Relaxed structures: P42/mnm SnO2(110) on Fm-3m BaSe(100)

2 cells of SnO2(110) on 2 of BaSe(100), with [1-10] along [001]; the film is strained by +3.1% and −1.7% in the plane and −0.9% along its normal. The learned potential PET-MAD placed the film on the substrate, for up to three pairs of terminations. DFT then relaxed up to 6 Å on each side of the interface, with the rest of the substrate held and the rest of the film rigid, and the same atoms of each slab alone.

The strained slab of P42/mnm SnO2(110) alone (48 O and 24 Sn atoms), relaxed in r2SCAN+rVV10:
72
Lattice="4.6734 4.6734 0 -4.6734 4.6734 0 0 0 33.6" pbc="T T F"
O 0.016 2.339 7.161
O -2.321 4.675 7.161
Sn -1.152 3.507 8.291
O 0.32 4.979 8.333
Sn -3.489 5.843 8.291
O 2.049 6.708 8.332
O -2.017 7.316 8.333
O -0.288 9.045 8.332
Sn 2.353 4.675 8.579
Sn 0.016 7.012 8.579
O 0.017 2.339 9.743
O -2.32 4.675 9.743
O 2.354 4.676 10.555
O 0.017 7.013 10.555
Sn 0.018 2.34 11.768
O -2.061 2.598 11.819
O -0.24 4.419 11.819
Sn -2.319 4.677 11.768
O -4.398 4.934 11.819
O -2.576 6.756 11.819
Sn 1.186 5.845 11.862
Sn -1.15 8.182 11.862
O 2.355 4.677 13.094
O 0.018 7.014 13.094
O 0.018 2.341 13.846
O -2.318 4.678 13.846
Sn -1.148 3.511 15.136
Sn 2.357 4.68 15.135
O 0.29 4.942 15.136
Sn -3.484 5.848 15.136
O 2.088 6.754 15.134
Sn 0.021 7.016 15.135
O -2.047 7.278 15.136
O -0.249 9.091 15.134
O 0.018 2.341 16.424
O -2.318 4.677 16.424
O 2.355 4.678 17.176
O 0.018 7.014 17.176
Sn 0.02 2.343 18.466
O -2.047 2.605 18.466
O -0.249 4.418 18.465
Sn -2.316 4.68 18.466
O -4.384 4.942 18.466
Sn 1.189 5.848 18.466
O -2.585 6.754 18.465
Sn -1.148 8.185 18.466
O 2.355 4.677 19.755
O 0.018 7.014 19.755
O 0.018 2.341 20.506
O -2.318 4.678 20.506
Sn -1.151 3.507 21.739
Sn -3.488 5.844 21.739
Sn 2.354 4.676 21.83
O 0.276 4.935 21.78
O 2.095 6.753 21.78
Sn 0.017 7.012 21.83
O -2.061 7.271 21.78
O -0.242 9.09 21.78
O 0.015 2.338 23.043
O -2.322 4.674 23.043
O 2.353 4.674 23.861
O 0.016 7.011 23.861
Sn 0.015 2.338 25.027
Sn -2.322 4.675 25.027
O -2.017 2.644 25.289
O -0.292 4.367 25.287
O -4.353 4.981 25.289
Sn 1.183 5.843 25.309
O -2.629 6.704 25.287
Sn -1.154 8.179 25.309
O 2.348 4.671 26.441
O 0.011 7.008 26.441
